Relaxed structures: P4/mbm Nb3Si2(100) on Fm-3m SrS(100)

4 cells of Nb3Si2(100) on 5 of SrS(100), with [012] along [01-3]; the film is strained by +0.2% and −3.7% in the plane and +1.4% along its normal. The learned potential PET-MAD placed the film on the substrate, for up to three pairs of terminations. DFT then relaxed up to 6 Å on each side of the interface, with the rest of the substrate held and the rest of the film rigid, and the same atoms of each slab alone.

The interface (48 Nb, 30 S, 32 Si and 30 Sr atoms), relaxed in r2SCAN+rVV10:
140
Lattice="4.2603 8.5205 0 -8.5205 4.2603 0 0 0 44.8" pbc="T T F"
Sr -2.126 2.133 7.345
S -8.517 4.264 7.299
S -4.257 4.264 7.299
S 0.004 4.264 7.299
Sr -6.387 6.393 7.345
Sr -2.126 6.393 7.345
Sr 2.134 6.393 7.345
S -4.257 8.524 7.299
S 0.004 8.524 7.299
Sr -2.126 10.653 7.345
S -2.127 2.134 10.303
Sr -8.516 4.264 10.287
Sr -4.255 4.264 10.287
Sr 0.005 4.264 10.287
S -6.387 6.395 10.303
S -2.127 6.395 10.303
S 2.133 6.395 10.303
Sr -4.255 8.524 10.287
Sr 0.005 8.524 10.287
S -2.127 10.655 10.303
S 0 0 13.309
Sr -2.13 2.13 13.309
S -4.26 4.26 13.309
S 0 4.26 13.309
Sr -6.39 6.39 13.309
Sr -2.13 6.39 13.309
Sr 2.13 6.39 13.309
S -4.26 8.521 13.309
S 0 8.521 13.309
Sr -2.13 10.651 13.309
Sr 0 0 16.322
S -2.13 2.13 16.322
Sr -4.26 4.26 16.322
Sr 0 4.26 16.322
S -6.39 6.39 16.322
S -2.13 6.39 16.322
S 2.13 6.39 16.322
Sr -4.26 8.521 16.322
Sr 0 8.521 16.322
S -2.13 10.651 16.322
Sr -6.394 6.328 19.228
Sr 2.122 6.373 19.342
S -4.224 8.472 19.263
Sr -2.12 10.575 19.251
S -4.245 12.706 19.256
Sr -2.116 2.093 19.395
S -4.264 4.153 19.36
S 0.01 4.242 19.372
Sr -2.118 6.313 19.418
S -0.025 8.489 19.471
S -6.395 6.188 22.042
Sr -4.474 8.287 22.146
Sr -8.456 4.276 22.201
S 2.402 6.38 22.319
S -2.018 2.127 22.416
Sr -4.455 4.042 22.452
Sr 0.261 4.213 22.482
S -2.252 6.274 22.571
Sr 0.139 8.342 22.72
S -2.394 10.145 23.318
Nb -2.877 7.808 24.815
Nb -1.27 1.829 24.883
Nb -2.156 5.103 24.87
Nb -4.346 10.905 24.866
Si -5.533 7.295 25.367
Si -4.504 4.057 25.49
Si 1.757 6.132 25.507
Si 0.752 9.307 25.552
Nb -6.917 5.042 26.025
Nb -1.612 10.324 25.985
Nb 0.509 3.929 26.103
Nb -0.542 7.122 26.206
Nb -2.702 2.848 27.013
Nb -3.749 6.074 26.985
Nb 2.624 8.181 26.95
Nb -4.842 9.271 27.014
Si -0.267 1.868 27.303
Si -2.419 8.338 27.336
Si -3.454 11.496 27.262
Si -1.35 5.06 27.367
Nb -5.351 3.768 28.109
Nb -6.402 6.94 28.109
Nb 1.058 5.873 28.18
Nb -0.02 9.094 28.165
Si -1.897 1.337 29.014
Si -2.984 4.548 29.035
Si -4.038 7.746 29.024
Si -5.091 10.952 29.009
Nb -7.979 4.645 29.327
Nb -2.664 9.985 29.345
Nb -0.542 3.566 29.367
Nb -1.62 6.777 29.368
Nb -3.722 2.523 30.408
Nb -4.787 5.718 30.408
Nb 1.603 7.849 30.408
Nb -5.852 8.914 30.408
Si -6.158 3.477 30.709
Si 0.233 5.607 30.709
Si -7.223 6.672 30.709
Si -0.832 8.802 30.709
Nb -1.098 1.626 31.573
Nb -2.163 4.821 31.573
Nb -3.228 8.016 31.573
Nb -4.293 11.212 31.573
Si -4.558 4.033 32.438
Si 1.833 6.163 32.438
Si -5.623 7.228 32.438
Si 0.768 9.358 32.438
Nb 0.449 3.916 32.719
Nb -7.007 4.981 32.719
Nb -0.616 7.111 32.719
Nb -1.681 10.307 32.719
Nb -2.715 2.867 33.768
Nb -3.78 6.062 33.768
Nb 2.61 8.192 33.768
Nb -4.845 9.257 33.768
Si -0.31 1.89 34.117
Si -1.375 5.086 34.117
Si -2.44 8.281 34.117
Si -3.506 11.476 34.117
Nb -5.356 3.758 34.957
Nb 1.034 5.888 34.957
Nb -6.421 6.953 34.957
Nb -0.031 9.083 34.957
Si -1.871 1.371 35.917
Si -2.936 4.566 35.917
Si -4.001 7.761 35.917
Si -5.066 10.957 35.917
Nb -0.5 3.604 36.068
Nb -7.956 4.669 36.068
Nb -1.565 6.799 36.068
Nb -2.63 9.994 36.068
Nb -3.909 2.466 36.974
Nb -4.974 5.661 36.974
Nb 1.416 7.791 36.974
Nb -6.039 8.857 36.974
Si -6.192 3.48 37.562
Si 0.198 5.61 37.562
Si -7.257 6.675 37.562
Si -0.867 8.805 37.562

The strained slab of P4/mbm Nb3Si2(100) alone (48 Nb and 32 Si atoms), relaxed in r2SCAN+rVV10:
80
Lattice="4.2603 8.5205 0 -8.5205 4.2603 0 0 0 25.6" pbc="T T F"
Nb -1.012 1.513 6.457
Nb -2.057 4.644 6.457
Nb -3.145 7.909 6.457
Nb -4.188 11.041 6.456
Si -4.519 3.878 6.928
Si 1.872 6.006 6.927
Si -5.577 7.05 6.927
Si 0.813 9.182 6.927
Nb 0.56 3.782 7.623
Nb -6.903 4.845 7.611
Nb -0.512 6.975 7.611
Nb -1.571 10.173 7.623
Nb -2.639 2.717 8.428
Nb -3.703 5.913 8.442
Nb 2.687 8.043 8.44
Nb -4.769 9.107 8.428
Si -0.219 1.746 8.872
Si -1.284 4.945 8.872
Si -2.348 8.137 8.872
Si -3.415 11.335 8.872
Nb -5.3 3.606 9.645
Nb 1.09 5.736 9.644
Nb -6.365 6.8 9.645
Nb 0.026 8.93 9.644
Si -1.881 1.196 10.522
Si -2.946 4.39 10.521
Si -4.011 7.586 10.521
Si -5.076 10.781 10.521
Nb -0.518 3.422 10.875
Nb -7.972 4.488 10.876
Nb -1.581 6.618 10.875
Nb -2.648 9.813 10.875
Nb -3.692 2.369 11.916
Nb -4.757 5.564 11.916
Nb 1.633 7.694 11.916
Nb -5.822 8.759 11.916
Si -6.128 3.322 12.216
Si 0.263 5.453 12.216
Si -7.193 6.518 12.216
Si -0.802 8.648 12.216
Nb -1.068 1.472 13.081
Nb -2.133 4.667 13.081
Nb -3.198 7.862 13.081
Nb -4.263 11.057 13.081
Si -4.527 3.878 13.945
Si 1.863 6.009 13.945
Si -5.593 7.074 13.945
Si 0.798 9.204 13.945
Nb 0.479 3.762 14.227
Nb -6.976 4.827 14.227
Nb -0.586 6.957 14.227
Nb -1.651 10.152 14.227
Nb -2.685 2.713 15.276
Nb -3.75 5.908 15.276
Nb 2.64 8.038 15.276
Nb -4.815 9.103 15.276
Si -0.28 1.736 15.625
Si -1.345 4.931 15.625
Si -2.41 8.126 15.625
Si -3.475 11.322 15.625
Nb -5.326 3.603 16.465
Nb 1.064 5.734 16.465
Nb -6.391 6.799 16.465
Nb 0 8.929 16.465
Si -1.841 1.217 17.424
Si -2.906 4.412 17.424
Si -3.971 7.607 17.424
Si -5.036 10.802 17.424
Nb -0.47 3.449 17.576
Nb -7.926 4.514 17.576
Nb -1.535 6.644 17.576
Nb -2.6 9.84 17.576
Nb -3.879 2.312 18.482
Nb -4.944 5.507 18.482
Nb 1.447 7.637 18.482
Nb -6.009 8.702 18.482
Si -6.162 3.325 19.07
Si 0.229 5.455 19.07
Si -7.227 6.521 19.07
Si -0.836 8.651 19.07

The interface (48 Nb, 30 S, 32 Si and 30 Sr atoms), relaxed in r2SCAN+rVV10:
140
Lattice="4.2603 8.5205 0 -8.5205 4.2603 0 0 0 43.2" pbc="T T F"
S -8.517 4.264 6.643
S -4.257 4.264 6.643
S 0.004 4.264 6.643
S -4.257 8.524 6.643
S 0.004 8.524 6.643
Sr -2.126 2.133 6.689
Sr -6.387 6.393 6.689
Sr -2.126 6.393 6.689
Sr 2.134 6.393 6.689
Sr -2.126 10.653 6.689
S -2.127 2.134 9.646
Sr -8.516 4.264 9.631
Sr -4.255 4.264 9.631
Sr 0.005 4.264 9.631
S -6.387 6.395 9.646
S -2.127 6.395 9.646
S 2.133 6.395 9.646
Sr -4.255 8.524 9.631
Sr 0.005 8.524 9.631
S -2.127 10.655 9.646
S 0 0 12.653
Sr -2.13 2.13 12.653
S -4.26 4.26 12.653
S 0 4.26 12.653
Sr -6.39 6.39 12.653
Sr -2.13 6.39 12.653
Sr 2.13 6.39 12.653
S -4.26 8.521 12.653
S 0 8.521 12.653
Sr -2.13 10.651 12.653
Sr 0 0 15.665
S -2.13 2.13 15.665
Sr -4.26 4.26 15.665
Sr 0 4.26 15.665
S -6.39 6.39 15.665
S -2.13 6.39 15.665
S 2.13 6.39 15.665
Sr -4.26 8.521 15.665
Sr 0 8.521 15.665
S -2.13 10.651 15.665
Sr -6.419 6.376 18.596
S -4.211 8.513 18.628
Sr -2.126 10.645 18.565
S -4.241 12.729 18.601
S -0.031 4.287 18.701
Sr -2.112 6.371 18.655
Sr 2.073 6.419 18.672
Sr -2.115 2.126 18.758
S -4.247 4.229 18.762
S -0.077 8.551 18.794
S -6.398 6.246 21.395
S 2.172 6.46 21.533
Sr -4.602 8.444 21.524
Sr -0.001 0.038 21.585
S -1.987 2.122 21.694
Sr -4.352 4.234 21.909
Sr 0.167 4.229 21.967
Sr 0.086 8.647 22.095
S -1.98 6.526 22.665
S -2.677 10.165 22.901
Nb -1.36 1.659 24.42
Nb -3.336 7.991 24.455
Si -5.97 8.73 24.523
Nb -4.479 11.116 24.466
Si -3.839 2.617 24.596
Nb -2.349 4.853 24.572
Si -4.96 5.834 24.584
Si 1.561 7.833 24.577
Nb -0.843 7.039 25.34
Nb 0.136 3.833 25.447
Nb -7.341 4.943 25.384
Nb -1.93 10.301 25.38
Si 3.097 8.412 26.303
Si -4.367 9.452 26.319
Si -2.246 3.04 26.351
Si -3.312 6.268 26.366
Nb 1.727 6.152 26.643
Nb -4.667 4.04 26.706
Nb -5.71 7.231 26.727
Nb 0.65 9.347 26.654
Nb -0.425 1.89 27.73
Nb -1.498 5.082 27.727
Nb -2.535 8.296 27.691
Nb -3.624 11.483 27.709
Si 0.927 4.127 27.989
Si -6.539 5.184 27.977
Si -0.132 7.303 27.961
Si -1.204 10.515 27.977
Nb 2.259 8.112 28.848
Nb -3.066 2.785 28.859
Nb -4.126 5.988 28.879
Nb -5.185 9.191 28.856
Si -0.664 3.585 29.725
Si -8.119 4.65 29.725
Si -1.729 6.78 29.725
Si -2.794 9.975 29.725
Nb -5.681 3.696 30.026
Nb 0.71 5.826 30.026
Nb -6.746 6.891 30.026
Nb -0.355 9.021 30.026
Nb -1.421 1.566 31.103
Nb -2.487 4.761 31.103
Nb -3.552 7.956 31.103
Nb -4.617 11.151 31.103
Si -3.857 2.519 31.403
Si -4.922 5.714 31.403
Si 1.468 7.845 31.403
Si -5.987 8.91 31.403
Nb 0.136 3.857 32.252
Nb -7.32 4.922 32.252
Nb -0.929 7.052 32.252
Nb -1.994 10.247 32.252
Si -2.273 3.054 33.128
Si -3.338 6.249 33.128
Si 3.052 8.38 33.128
Si -4.403 9.445 33.128
Nb -4.7 4.018 33.393
Nb 1.69 6.148 33.393
Nb -5.765 7.213 33.393
Nb 0.625 9.343 33.393
Nb -0.388 1.906 34.417
Nb -1.453 5.101 34.417
Nb -2.518 8.296 34.417
Nb -3.583 11.492 34.417
Si 0.956 4.128 34.772
Si -6.5 5.194 34.772
Si -0.109 7.324 34.772
Si -1.174 10.519 34.772
Nb -3.034 2.797 35.658
Nb -4.099 5.992 35.658
Nb 2.291 8.123 35.658
Nb -5.164 9.188 35.658
Si -0.621 3.606 36.546
Si -8.077 4.671 36.546
Si -1.686 6.801 36.546
Si -2.751 9.996 36.546
Nb -5.556 3.732 36.601
Nb 0.835 5.862 36.601
Nb -6.621 6.927 36.601
Nb -0.23 9.057 36.601

The strained slab of P4/mbm Nb3Si2(100) alone (48 Nb and 32 Si atoms), relaxed in r2SCAN+rVV10:
80
Lattice="4.2603 8.5205 0 -8.5205 4.2603 0 0 0 25.6" pbc="T T F"
Nb -1.265 1.606 6.742
Si -3.831 2.527 6.749
Nb -2.33 4.801 6.742
Si -4.896 5.721 6.749
Si 1.495 7.851 6.749
Nb -3.395 7.997 6.742
Si -5.961 8.917 6.749
Nb -4.46 11.192 6.742
Nb 0.175 3.861 7.659
Nb -7.281 4.927 7.659
Nb -0.89 7.057 7.659
Nb -1.955 10.252 7.659
Si -2.233 3.059 8.546
Si -3.298 6.254 8.546
Si 3.092 8.384 8.546
Si -4.363 9.449 8.546
Nb -4.646 4.03 8.925
Nb 1.744 6.16 8.925
Nb -5.712 7.225 8.925
Nb 0.679 9.355 8.924
Nb -0.421 1.887 9.957
Nb -1.486 5.082 9.957
Nb -2.551 8.277 9.957
Nb -3.616 11.472 9.957
Si 0.928 4.113 10.213
Si -6.527 5.179 10.213
Si -0.137 7.309 10.213
Si -1.202 10.504 10.213
Nb -3.057 2.785 11.085
Nb -4.122 5.981 11.085
Nb 2.269 8.111 11.085
Nb -5.187 9.176 11.085
Si -0.66 3.578 11.961
Si -8.115 4.643 11.961
Si -1.725 6.773 11.961
Si -2.79 9.969 11.961
Nb -5.677 3.689 12.263
Nb 0.714 5.819 12.263
Nb -6.742 6.884 12.263
Nb -0.352 9.014 12.263
Nb -1.418 1.559 13.339
Nb -2.483 4.754 13.339
Nb -3.548 7.949 13.339
Nb -4.613 11.145 13.339
Si -3.853 2.513 13.64
Si -4.919 5.708 13.64
Si 1.472 7.838 13.64
Si -5.984 8.903 13.64
Nb 0.14 3.85 14.488
Nb -7.316 4.915 14.488
Nb -0.925 7.045 14.488
Nb -1.991 10.241 14.488
Si -2.269 3.048 15.365
Si -3.334 6.243 15.365
Si 3.056 8.373 15.365
Si -4.399 9.438 15.365
Nb -4.696 4.011 15.629
Nb 1.694 6.141 15.629
Nb -5.761 7.206 15.629
Nb 0.629 9.336 15.629
Nb -0.384 1.899 16.653
Nb -1.449 5.095 16.653
Nb -2.514 8.29 16.653
Nb -3.579 11.485 16.653
Si 0.96 4.122 17.008
Si -6.496 5.187 17.008
Si -0.105 7.317 17.008
Si -1.171 10.512 17.008
Nb -3.03 2.791 17.894
Nb -4.096 5.986 17.894
Nb 2.295 8.116 17.894
Nb -5.16 9.181 17.894
Si -0.617 3.599 18.782
Nb -5.552 3.726 18.837
Si -8.073 4.665 18.782
Nb 0.839 5.856 18.837
Si -1.683 6.795 18.782
Nb -6.617 6.921 18.837
Nb -0.226 9.051 18.837
Si -2.748 9.99 18.782

The interface (48 Nb, 30 S, 32 Si and 30 Sr atoms), relaxed in r2SCAN+rVV10:
140
Lattice="4.2603 8.5205 0 -8.5205 4.2603 0 0 0 43.2" pbc="T T F"
Sr -2.126 2.133 6.616
S -8.517 4.264 6.57
S -4.257 4.264 6.57
S 0.004 4.264 6.57
Sr -6.387 6.393 6.616
Sr -2.126 6.393 6.616
Sr 2.134 6.393 6.616
S -4.257 8.524 6.57
S 0.004 8.524 6.57
Sr -2.126 10.653 6.616
S -2.127 2.134 9.573
Sr -8.516 4.264 9.557
Sr -4.255 4.264 9.557
Sr 0.005 4.264 9.557
S -6.387 6.395 9.573
S -2.127 6.395 9.573
S 2.133 6.395 9.573
Sr -4.255 8.524 9.557
Sr 0.005 8.524 9.557
S -2.127 10.655 9.573
S 0 0 12.579
Sr -2.13 2.13 12.579
S -4.26 4.26 12.579
S 0 4.26 12.579
Sr -6.39 6.39 12.579
Sr -2.13 6.39 12.579
Sr 2.13 6.39 12.579
S -4.26 8.521 12.579
S 0 8.521 12.579
Sr -2.13 10.651 12.579
Sr 0 0 15.592
S -2.13 2.13 15.592
Sr -4.26 4.26 15.592
Sr 0 4.26 15.592
S -6.39 6.39 15.592
S -2.13 6.39 15.592
S 2.13 6.39 15.592
Sr -4.26 8.521 15.592
Sr 0 8.521 15.592
S -2.13 10.651 15.592
Sr -2.163 2.13 18.549
S 0.009 4.251 18.526
S -4.256 4.292 18.61
Sr -6.367 6.378 18.627
Sr -2.145 6.405 18.581
Sr 2.12 6.378 18.631
S -0.013 8.498 18.605
S 4.255 8.519 18.566
Sr -2.12 10.66 18.617
S -4.27 8.527 18.678
S -2.146 2.123 21.439
Sr -0.038 4.202 21.411
Sr 4.162 8.521 21.489
S -2.14 6.4 21.582
Sr -0.017 8.577 21.609
S -2.057 10.783 21.552
Sr -4.188 4.276 21.684
S 2.011 6.304 21.743
S -6.346 6.366 21.752
Sr -4.35 8.572 21.775
Si -1.512 6.27 23.924
Si -0.384 3.025 24.23
Si -2.464 9.201 24.217
Si -7.837 4.011 24.327
Nb -6.628 6.215 24.404
Nb -5.609 2.901 24.625
Nb 0.831 5.274 24.626
Nb -0.21 8.312 24.903
Nb -2.163 4.197 25.618
Si -4.646 5.064 25.636
Nb -1.088 0.981 25.671
Si -3.517 1.973 25.736
Nb -3.274 7.286 25.661
Si -5.694 8.273 25.671
Nb -4.286 10.492 25.663
Si 1.843 7.244 25.809
Nb 0.447 3.248 26.741
Nb -7.013 4.293 26.768
Nb -0.642 6.42 26.762
Nb -1.71 9.613 26.778
Si -1.978 2.459 27.576
Si -3.07 5.607 27.573
Si 3.364 7.756 27.594
Si -4.131 8.793 27.575
Nb -4.405 3.399 27.895
Nb 1.998 5.529 27.914
Nb -5.495 6.575 27.853
Nb 0.959 8.745 27.946
Nb -0.162 1.266 28.993
Nb -1.223 4.467 28.993
Nb -2.292 7.645 28.993
Nb -3.35 10.836 28.993
Si 1.231 3.494 29.276
Si -6.225 4.565 29.284
Si 0.169 6.697 29.286
Si -0.896 9.89 29.288
Nb -2.774 2.161 30.143
Nb -3.839 5.356 30.143
Nb 2.551 7.486 30.143
Nb -4.904 8.552 30.143
Si -0.386 2.967 31.008
Si -7.841 4.032 31.008
Si -1.451 6.162 31.008
Si -2.516 9.358 31.008
Nb -5.396 3.062 31.309
Nb 0.995 5.192 31.309
Nb -6.461 6.258 31.309
Nb -0.07 8.388 31.309
Nb -1.17 0.925 32.325
Nb -2.235 4.12 32.325
Nb -3.3 7.316 32.325
Nb -4.365 10.511 32.325
Si -3.591 1.892 32.687
Si -4.656 5.087 32.687
Si 1.734 7.217 32.687
Si -5.721 8.282 32.687
Nb 0.444 3.237 33.559
Nb -7.011 4.302 33.559
Nb -0.621 6.432 33.559
Nb -1.686 9.627 33.559
Si -1.941 2.443 34.304
Si -3.006 5.638 34.304
Si 3.384 7.768 34.304
Si -4.071 8.833 34.304
Nb -4.376 3.407 34.786
Nb 2.014 5.537 34.786
Nb -5.441 6.602 34.786
Nb 0.949 8.733 34.786
Nb -0.105 1.279 35.584
Nb -1.17 4.474 35.584
Nb -2.235 7.67 35.584
Nb -3.3 10.865 35.584
Si 1.185 3.483 36.266
Si -6.271 4.548 36.266
Si 0.12 6.679 36.266
Si -0.946 9.874 36.266
Nb -2.726 2.176 36.685
Nb -3.791 5.371 36.685
Nb 2.599 7.501 36.685
Nb -4.856 8.566 36.685

The strained slab of P4/mbm Nb3Si2(100) alone (48 Nb and 32 Si atoms), relaxed in r2SCAN+rVV10:
80
Lattice="4.2603 8.5205 0 -8.5205 4.2603 0 0 0 25.6" pbc="T T F"
Si -0.391 2.965 6.515
Si -7.846 4.03 6.515
Si -1.456 6.16 6.515
Si -2.521 9.355 6.515
Nb -5.585 3.008 7.108
Nb 0.805 5.138 7.108
Nb -6.65 6.204 7.108
Nb -0.26 8.334 7.108
Nb -1.112 0.949 8.014
Nb -2.177 4.145 8.014
Nb -3.242 7.34 8.014
Nb -4.307 10.535 8.014
Si -3.536 1.916 8.124
Si -4.601 5.112 8.124
Si 1.789 7.242 8.124
Si -5.666 8.307 8.124
Nb 0.418 3.235 9.127
Nb -7.037 4.3 9.127
Nb -0.647 6.43 9.127
Nb -1.712 9.626 9.127
Si -1.99 2.432 9.949
Si -3.056 5.627 9.949
Si 3.335 7.757 9.949
Si -4.121 8.822 9.949
Nb -4.394 3.405 10.3
Nb 1.996 5.535 10.3
Nb -5.459 6.6 10.3
Nb 0.931 8.73 10.3
Nb -0.167 1.266 11.367
Nb -1.232 4.461 11.367
Nb -2.297 7.656 11.367
Nb -3.362 10.851 11.367
Si 1.224 3.502 11.66
Si -6.232 4.567 11.66
Si 0.159 6.698 11.66
Si -0.907 9.893 11.66
Nb -2.78 2.166 12.519
Nb -3.846 5.361 12.519
Nb 2.545 7.491 12.519
Nb -4.91 8.556 12.519
Si -0.392 2.972 13.384
Si -7.847 4.037 13.384
Si -1.457 6.167 13.384
Si -2.522 9.362 13.384
Nb -5.402 3.067 13.685
Nb 0.989 5.197 13.685
Nb -6.467 6.262 13.685
Nb -0.077 8.392 13.685
Nb -1.176 0.93 14.701
Nb -2.241 4.125 14.701
Nb -3.306 7.32 14.701
Nb -4.372 10.515 14.701
Si -3.597 1.897 15.063
Si -4.662 5.092 15.063
Si 1.728 7.222 15.063
Si -5.727 8.287 15.063
Nb 0.438 3.242 15.935
Nb -7.017 4.307 15.935
Nb -0.627 6.437 15.935
Nb -1.692 9.632 15.935
Si -1.947 2.448 16.68
Si -3.012 5.643 16.68
Si 3.378 7.773 16.68
Si -4.077 8.838 16.68
Nb -4.382 3.412 17.162
Nb 2.008 5.542 17.162
Nb -5.447 6.607 17.162
Nb 0.943 8.737 17.162
Nb -0.111 1.284 17.96
Nb -1.176 4.479 17.96
Nb -2.241 7.674 17.96
Nb -3.306 10.869 17.96
Si 1.179 3.488 18.642
Si -6.277 4.553 18.642
Si 0.114 6.683 18.642
Si -0.952 9.878 18.642
Nb -2.732 2.18 19.061
Nb -3.797 5.376 19.061
Nb 2.594 7.506 19.061
Nb -4.862 8.571 19.061
